Relaxed structures: SrMgZn

The outermost plane of Sr on both faces of a (001) film of SrMgZn was replaced by Ca, Ba or Eu. The film has 6 atoms in its cell. They relaxed, at the in-plane lattice that an earlier step gave it.

A (001) film of SrMgZn, about 8 Å thick (on the ordered crystal's own axes), relaxed in PBEsol (our DFT code):
6
Lattice="4.526 0 0 0 4.526 0 0 0 18.5279" pbc="T T F"
Sr 0 2.263 6.528
Zn 2.263 0 7.529
Mg 0 0 9.264
Mg 2.263 2.263 9.264
Zn 0 2.263 10.999
Sr 2.263 0 12

A (001) film of SrMgZn, about 8 Å thick (on the ordered crystal's own axes), relaxed in optPBE-vdW (VASP):
6
Lattice="4.526 0 0 0 4.526 0 0 0 18.5279" pbc="T T F"
Sr 0 2.263 6.419
Zn 2.263 0 7.461
Mg 0 0 9.264
Mg 2.263 2.263 9.264
Zn 0 2.263 11.067
Sr 2.263 0 12.109

A (001) film of SrMgZn, about 8 Å thick (on the ordered crystal's own axes), relaxed in r2SCAN (our DFT code):
6
Lattice="4.526 0 0 0 4.526 0 0 0 18.5279" pbc="T T F"
Sr 0 2.263 6.471
Zn 2.263 0 7.515
Mg 0 0 9.264
Mg 2.263 2.263 9.264
Zn 0 2.263 11.013
Sr 2.263 0 12.057

A (001) film of SrMgZn, about 8 Å thick (on the ordered crystal's own axes), relaxed in vdW-DF-cx (SIESTA):
6
Lattice="4.526 0 0 0 4.526 0 0 0 18.5279" pbc="T T F"
Sr 0 2.263 6.542
Zn 2.263 0 7.449
Mg 0 0 9.264
Mg 2.263 2.263 9.264
Zn 0 2.263 11.079
Sr 2.263 0 11.986

A (001) film of SrMgZn, about 8 Å thick (on the ordered crystal's own axes), with Ca for the outermost Sr, relaxed in PBEsol (our DFT code):
6
Lattice="4.526 0 0 0 4.526 0 0 0 18.4729" pbc="T T F"
Ca 0 2.263 6.733
Zn 2.263 0 7.506
Mg 0 0 9.236
Mg 2.263 2.263 9.236
Zn 0 2.263 10.967
Ca 2.263 0 11.74

A (001) film of SrMgZn, about 8 Å thick (on the ordered crystal's own axes), with Ca for the outermost Sr, relaxed in optPBE-vdW (VASP):
6
Lattice="4.526 0 0 0 4.526 0 0 0 18.4729" pbc="T T F"
Ca 0 2.263 6.658
Zn 2.263 0 7.427
Mg 0 0 9.236
Mg 2.263 2.263 9.236
Zn 0 2.263 11.046
Ca 2.263 0 11.815

A (001) film of SrMgZn, about 8 Å thick (on the ordered crystal's own axes), with Ca for the outermost Sr, relaxed in r2SCAN (our DFT code):
6
Lattice="4.526 0 0 0 4.526 0 0 0 18.4729" pbc="T T F"
Ca 0 2.263 6.708
Zn 2.263 0 7.507
Mg 0 0 9.236
Mg 2.263 2.263 9.236
Zn 0 2.263 10.965
Ca 2.263 0 11.765

A (001) film of SrMgZn, about 8 Å thick (on the ordered crystal's own axes), with Ba for the outermost Sr, relaxed in PBEsol (our DFT code):
6
Lattice="4.526 0 0 0 4.526 0 0 0 18.4729" pbc="T T F"
Ba 0 2.263 6.299
Zn 2.263 0 7.516
Mg 0 0 9.236
Mg 2.263 2.263 9.236
Zn 0 2.263 10.957
Ba 2.263 0 12.174

A (001) film of SrMgZn, about 8 Å thick (on the ordered crystal's own axes), with Ba for the outermost Sr, relaxed in optPBE-vdW (VASP):
6
Lattice="4.526 0 0 0 4.526 0 0 0 18.4729" pbc="T T F"
Ba 0 2.263 6.175
Zn 2.263 0 7.463
Mg 0 0 9.236
Mg 2.263 2.263 9.236
Zn 0 2.263 11.01
Ba 2.263 0 12.298

A (001) film of SrMgZn, about 8 Å thick (on the ordered crystal's own axes), with Ba for the outermost Sr, relaxed in r2SCAN (our DFT code):
6
Lattice="4.526 0 0 0 4.526 0 0 0 18.4729" pbc="T T F"
Ba 0 2.263 6.213
Zn 2.263 0 7.51
Mg 0 0 9.236
Mg 2.263 2.263 9.236
Zn 0 2.263 10.963
Ba 2.263 0 12.26

A (001) film of SrMgZn, about 8 Å thick (on the ordered crystal's own axes), with Ba for the outermost Sr, relaxed in vdW-DF-cx (SIESTA):
6
Lattice="4.526 0 0 0 4.526 0 0 0 18.4729" pbc="T T F"
Ba 0 2.263 6.35
Zn 2.263 0 7.462
Mg 0 0 9.236
Mg 2.263 2.263 9.236
Zn 0 2.263 11.011
Ba 2.263 0 12.123

A (001) film of SrMgZn, about 8 Å thick (on the ordered crystal's own axes), with Eu for the outermost Sr, spin-polarized, relaxed in PBEsol (our DFT code):
6
Lattice="4.526 0 0 0 4.526 0 0 0 18.4729" pbc="T T F"
Eu 0 2.263 6.623
Zn 2.263 0 7.487
Mg 0 0 9.236
Mg 2.263 2.263 9.236
Zn 0 2.263 10.986
Eu 2.263 0 11.85

A (001) film of SrMgZn, about 8 Å thick (on the ordered crystal's own axes), with Eu for the outermost Sr, spin-polarized, relaxed in optPBE-vdW (VASP):
6
Lattice="4.526 0 0 0 4.526 0 0 0 18.4729" pbc="T T F"
Eu 0 2.263 6.528
Zn 2.263 0 7.428
Mg 0 0 9.236
Mg 2.263 2.263 9.236
Zn 0 2.263 11.044
Eu 2.263 0 11.945

A (001) film of SrMgZn, about 8 Å thick (on the ordered crystal's own axes), with Eu for the outermost Sr, spin-polarized, relaxed in r2SCAN (our DFT code):
6
Lattice="4.526 0 0 0 4.526 0 0 0 18.4729" pbc="T T F"
Eu 0 2.263 6.55
Zn 2.263 0 7.488
Mg 0 0 9.236
Mg 2.263 2.263 9.236
Zn 0 2.263 10.985
Eu 2.263 0 11.923
